Relaxed structures from a DFT study of one Pt atom on free-standing monolayer 1T-PtS2 with one S vacancy in the upper face

They can include metastable forms and reference structures, such as a clean host or a free molecule. Learned potentials proposed many of the starting structures, and made any amorphous part.

A slab (Pt17S31), relaxed in r2SCAN+rVV10:
48
Lattice="14.0943 0 0 -7.0471 12.206 0 0 0 16" pbc="T T F"
S -0.002 2.029 6.648
S 3.559 2.057 6.644
S 10.531 2.057 6.644
S 7.045 8.095 6.644
S -5.293 11.193 6.648
S 5.289 11.193 6.649
S 7.045 2.037 6.678
S -1.766 5.085 6.668
S 1.762 5.085 6.668
S 5.284 5.086 6.678
S 8.806 5.086 6.678
S -3.529 8.138 6.668
S -0.002 8.139 6.667
S 3.525 8.138 6.668
S -1.765 11.194 6.668
S 1.76 11.194 6.668
Pt 1.77 1.024 7.863
Pt 5.279 1.018 7.923
Pt 8.811 1.018 7.923
Pt 12.32 1.024 7.863
Pt -0.002 4.063 7.905
Pt 3.519 4.066 7.922
Pt 7.045 4.07 7.924
Pt 10.571 4.066 7.923
Pt -1.765 7.121 7.915
Pt 1.761 7.121 7.915
Pt 5.285 7.125 7.922
Pt 8.805 7.125 7.923
Pt -3.531 10.176 7.905
Pt -0.002 10.174 7.915
Pt 3.527 10.176 7.906
Pt 7.045 10.161 7.864
S 3.491 0.002 9.151
S 7.045 -0.001 9.169
S 10.599 0.002 9.151
S 1.745 3.026 9.151
S 12.345 3.026 9.151
S 5.281 3.052 9.173
S 8.809 3.052 9.173
S -3.524 6.105 9.169
S -0.002 6.1 9.16
S 3.519 6.105 9.169
S 7.045 6.107 9.173
S -1.768 9.158 9.16
S 1.764 9.158 9.16
S 5.299 9.182 9.151
S 8.791 9.182 9.151
Pt -0.002 0.002 9.356

A slab (Pt17S31), relaxed in r2SCAN+rVV10:
48
Lattice="14.0943 0 0 -7.0471 12.206 0 0 0 16" pbc="T T F"
Pt 6.413 9.52 6.169
S 7.012 7.566 6.851
S 8.824 5.016 7.238
S 3.529 8.14 7.228
S -3.517 8.174 7.22
S 5.304 11.228 7.241
S 7.038 2.022 7.29
S 0.025 2.066 7.278
S 3.516 2.054 7.341
S 10.556 2.075 7.283
S 5.25 5.002 7.272
S -1.763 5.092 7.277
S 1.766 5.085 7.302
S 0.001 8.149 7.262
S -1.767 11.214 7.281
S 1.764 11.209 7.253
S -5.292 11.263 7.3
Pt 12.361 1.054 8.439
Pt 5.294 7.087 8.438
Pt 8.796 7.133 8.41
Pt 1.738 1.038 8.518
Pt 8.83 1.022 8.524
Pt -0.002 4.09 8.539
Pt 7.048 4.053 8.523
Pt 10.586 4.068 8.546
Pt -1.77 7.142 8.502
Pt 1.765 7.137 8.514
Pt -3.535 10.19 8.504
Pt 0.005 10.186 8.509
Pt 3.541 10.179 8.47
Pt 5.266 1.02 8.556
Pt 3.504 4.06 8.579
Pt 7.071 10.379 8.573
S 10.639 0.006 9.728
S 7.059 6.118 9.699
S 10.533 6.158 9.735
S 1.794 9.18 9.732
S 5.351 9.174 9.671
S 8.744 9.178 9.669
S 7.059 0.006 9.765
S -1.731 3.037 9.788
S 1.712 3.051 9.831
S 5.292 3.057 9.813
S 8.815 3.054 9.787
S -0.012 6.136 9.772
S 3.533 6.148 9.776
S -1.765 9.169 9.75
S -3.572 12.203 9.791

A slab (Pt17S31), relaxed in r2SCAN+rVV10:
48
Lattice="14.0943 0 0 -7.0471 12.206 0 0 0 16" pbc="T T F"
Pt 7.67 9.521 6.172
S 7.066 7.568 6.848
S 5.255 5.018 7.237
S -3.545 8.144 7.227
S 3.503 8.176 7.219
S -5.318 11.234 7.242
S 7.042 2.026 7.29
S -0.039 2.07 7.276
S 3.524 2.08 7.282
S 10.563 2.057 7.339
S 8.83 5.005 7.271
S -1.781 5.088 7.3
S 1.749 5.096 7.276
S -0.016 8.152 7.26
S -1.779 11.213 7.252
S 1.752 11.217 7.279
S 5.277 11.266 7.297
Pt 1.719 1.059 8.438
Pt 5.283 7.135 8.409
Pt 8.786 7.09 8.436
Pt 5.25 1.026 8.523
Pt 12.342 1.041 8.516
Pt -0.013 4.094 8.537
Pt 3.494 4.072 8.545
Pt 7.032 4.056 8.523
Pt -1.78 7.141 8.512
Pt 1.756 7.146 8.5
Pt -3.556 10.183 8.47
Pt -0.02 10.19 8.507
Pt 3.521 10.193 8.502
Pt 8.814 1.024 8.554
Pt 10.575 4.064 8.577
Pt 7.008 10.382 8.571
S 3.441 0.01 9.727
S 7.021 6.122 9.698
S 3.546 6.162 9.735
S -1.809 9.183 9.731
S 1.75 9.172 9.748
S 5.336 9.181 9.667
S 8.728 9.177 9.669
S 7.021 0.009 9.764
S 10.606 0 9.789
S 1.717 3.041 9.787
S -1.726 3.054 9.828
S 5.265 3.058 9.786
S 8.789 3.06 9.812
S -0.004 6.139 9.77
S -3.548 6.152 9.774

A slab (Pt17S31), relaxed in r2SCAN+rVV10:
48
Lattice="14.0943 0 0 -7.0471 12.206 0 0 0 16" pbc="T T F"
Pt 13.269 0.477 5.947
S 5.373 11.265 7.45
S -0.021 1.921 7.451
S 3.535 2.042 7.514
S 7.041 2.05 7.547
S -1.798 5.089 7.495
S 1.762 5.091 7.48
S 5.286 5.085 7.536
S 8.792 5.083 7.547
S -3.534 8.136 7.515
S -0.013 8.144 7.509
S 3.519 8.135 7.48
S 7.046 8.123 7.514
S -5.28 11.186 7.456
S -1.766 11.199 7.515
S 1.741 11.219 7.495
S 10.554 2.044 7.562
Pt 1.724 0.977 8.67
Pt -0.018 4.064 8.691
Pt -3.53 10.175 8.747
Pt 3.519 10.189 8.69
Pt 7.063 10.224 8.67
Pt 5.26 1.019 8.778
Pt 8.816 1.02 8.792
Pt 12.37 0.995 8.801
Pt 3.498 4.057 8.761
Pt 7.035 4.075 8.804
Pt 10.572 4.061 8.792
Pt -1.771 7.121 8.76
Pt 1.746 7.129 8.758
Pt 5.283 7.148 8.761
Pt 8.795 7.141 8.778
Pt -0.005 10.179 8.76
S 1.697 2.998 9.947
S 5.3 9.237 9.947
S 7.034 0.003 10.016
S -1.722 3.048 10.013
S 5.257 3.053 10.034
S -0.007 6.089 9.983
S 3.514 6.109 9.993
S 7.031 6.127 10.034
S 10.561 6.113 10.016
S -5.314 9.211 9.99
S -1.768 9.158 10.01
S 1.77 9.168 9.983
S -3.587 12.203 9.99
S 3.546 12.174 10.013
S 8.806 3.053 10.053

A slab (Pt17S31), relaxed in r2SCAN+rVV10:
48
Lattice="14.0943 0 0 -7.0471 12.206 0 0 0 16" pbc="T T F"
Pt 14.086 0.009 5.995
S -0.002 1.923 7.39
S -5.384 11.245 7.389
S 5.38 11.246 7.389
S 3.535 2.043 7.491
S 7.045 2.045 7.509
S 10.555 2.043 7.491
S -1.775 5.091 7.471
S 1.771 5.091 7.471
S 5.292 5.082 7.509
S 8.799 5.082 7.509
S -3.528 8.127 7.472
S -0.002 8.138 7.5
S 3.524 8.127 7.472
S 7.045 8.122 7.491
S -1.755 11.197 7.472
S 1.751 11.197 7.471
Pt 1.722 0.996 8.671
Pt 5.265 1.014 8.743
Pt 8.825 1.014 8.743
Pt 12.369 0.996 8.672
Pt -0.002 4.059 8.678
Pt 3.509 4.056 8.743
Pt 10.581 4.056 8.743
Pt -1.76 7.124 8.748
Pt 1.756 7.123 8.748
Pt 5.289 7.139 8.743
Pt 8.801 7.139 8.743
Pt -3.536 10.179 8.679
Pt -0.002 10.169 8.748
Pt 3.532 10.179 8.678
Pt 7.045 10.217 8.671
Pt 7.045 4.07 8.768
S -1.719 3.01 9.947
S 1.715 3.009 9.947
S -5.303 9.216 9.948
S 5.299 9.216 9.947
S -3.585 12.19 9.948
S 3.581 12.19 9.948
S 7.045 0.007 9.98
S 5.271 3.045 10.005
S 8.819 3.045 10.004
S -0.002 6.088 9.976
S 3.526 6.101 9.98
S 7.045 6.118 10.005
S 10.564 6.102 9.98
S -1.777 9.163 9.976
S 1.774 9.164 9.976

A slab (Pt17S31), relaxed in r2SCAN+rVV10:
48
Lattice="14.0943 0 0 -7.0471 12.206 0 0 0 16" pbc="T T F"
S -0.002 2.013 6.471
S -4.915 11.236 6.49
S 4.91 11.236 6.49
S 3.632 2.112 6.601
S 10.458 2.112 6.601
S -1.778 5.103 6.639
S 1.774 5.103 6.639
S 7.045 2.12 6.677
S -0.002 8.142 6.713
S -1.722 11.23 6.663
S 1.718 11.23 6.662
S 5.317 5.209 6.753
S 8.772 5.209 6.753
S -3.494 8.147 6.771
S 3.49 8.147 6.771
Pt 7.045 10.897 7.027
S 7.045 8.559 7.324
Pt 1.809 1.016 7.649
Pt 12.281 1.016 7.649
Pt -0.002 4.033 7.819
Pt 5.294 1.067 7.911
Pt 8.796 1.067 7.911
Pt 3.52 4.079 7.908
Pt 10.57 4.079 7.908
Pt -0.002 10.187 7.943
Pt 7.045 4.134 7.981
Pt -1.738 7.099 7.965
Pt 1.733 7.099 7.965
Pt -3.415 10.196 7.971
Pt 3.41 10.196 7.971
Pt 5.2 7.176 8.104
Pt 8.89 7.176 8.104
S 1.716 2.954 9.03
S 12.374 2.954 9.03
S 3.491 0.068 9.106
S 10.599 0.068 9.106
S 7.045 0.031 9.174
S 5.274 3.082 9.186
S 8.816 3.082 9.186
S -0.002 6.017 9.166
S -3.464 6.051 9.219
S 3.459 6.051 9.219
S 7.045 6.139 9.318
S -1.688 9.128 9.251
S 1.684 9.128 9.251
Pt 7.045 9.491 9.394
S -4.842 9.095 9.529
S 4.837 9.095 9.529

A slab (Pt17S31), relaxed in r2SCAN+rVV10:
48
Lattice="14.0943 0 0 -7.0471 12.206 0 0 0 16" pbc="T T F"
Pt 12.549 0.894 6.562
S 0.186 2.369 6.551
S 5.088 10.864 6.555
S 10.566 2.036 6.676
S -5.4 11.255 6.815
S 7.076 2.006 6.929
S 3.564 2.08 6.868
S -1.758 5.116 6.89
S 5.305 5.075 6.919
S 8.848 5.075 6.929
S 1.767 5.154 6.924
S 3.467 8.099 6.924
S 7.028 8.08 6.868
S -3.562 8.161 6.9
S -1.802 11.21 6.9
S 1.737 11.17 6.891
S -0.03 8.154 6.952
Pt 1.614 1.081 8.006
Pt 6.918 10.268 8.007
Pt 8.912 0.993 8.116
Pt 10.643 3.991 8.115
Pt 0.002 4.112 8.123
Pt 3.486 10.148 8.124
Pt -3.616 10.225 8.098
Pt 5.259 1.03 8.154
Pt 3.514 4.074 8.155
Pt 7.075 4.052 8.163
Pt -1.805 7.142 8.165
Pt 1.728 7.14 8.217
Pt 5.276 7.126 8.155
Pt 8.784 7.136 8.154
Pt -0.041 10.198 8.165
Pt 13.013 0.624 9.038
S 3.359 0.064 9.315
S 8.672 9.264 9.315
S 7.075 0.037 9.384
S -1.642 2.949 9.393
S 1.719 3.041 9.35
S 8.885 3.007 9.369
S 5.286 3.058 9.399
S -0.062 6.106 9.448
S 3.518 6.106 9.422
S 7.042 6.099 9.399
S 10.552 6.059 9.384
S -1.85 9.205 9.385
S 1.727 9.206 9.449
S 5.273 9.197 9.351
S 3.671 12.154 9.394

A slab (Pt17S31), relaxed in r2SCAN+rVV10:
48
Lattice="14.0943 0 0 -7.0471 12.206 0 0 0 16" pbc="T T F"
S 0.18 2.343 6.546
S 5.108 10.879 6.546
S -5.327 11.213 6.576
S 7.121 2.015 6.745
S 10.635 1.998 6.667
S 3.592 2.098 6.681
S 8.862 5.032 6.745
S 7.026 8.047 6.681
S -3.526 8.127 6.694
S -1.754 11.197 6.694
S -1.728 5.107 6.779
S 1.788 5.125 6.779
S 5.318 5.067 6.756
S 0.001 8.137 6.795
S 3.503 8.096 6.779
S 1.76 11.149 6.779
Pt 12.651 0.833 6.884
Pt 1.723 1.042 7.772
Pt 7.007 10.193 7.772
Pt 5.28 1.023 7.949
Pt 8.801 7.122 7.949
Pt -3.561 10.193 7.886
Pt 8.876 0.972 8.017
Pt 7.09 4.044 7.998
Pt 10.644 4.033 8.017
Pt 0.031 4.128 8.042
Pt 3.54 4.06 8.002
Pt -1.782 7.141 8.011
Pt 5.301 7.11 8.002
Pt 3.488 10.115 8.042
Pt -0.028 10.179 8.011
Pt 1.753 7.125 8.061
S 3.42 0.018 9.106
S 8.742 9.235 9.107
S 7.029 0.022 9.223
S 1.765 2.987 9.204
S 5.309 3.033 9.231
S 8.873 3.014 9.243
S 7.075 6.092 9.231
S 10.542 6.108 9.223
S -1.836 9.197 9.216
S 5.343 9.184 9.204
S 3.542 6.092 9.275
S -0.034 6.153 9.327
S 1.702 9.159 9.327
Pt 12.322 1.024 9.447
S -1.694 3.273 9.454
S 3.366 12.037 9.454
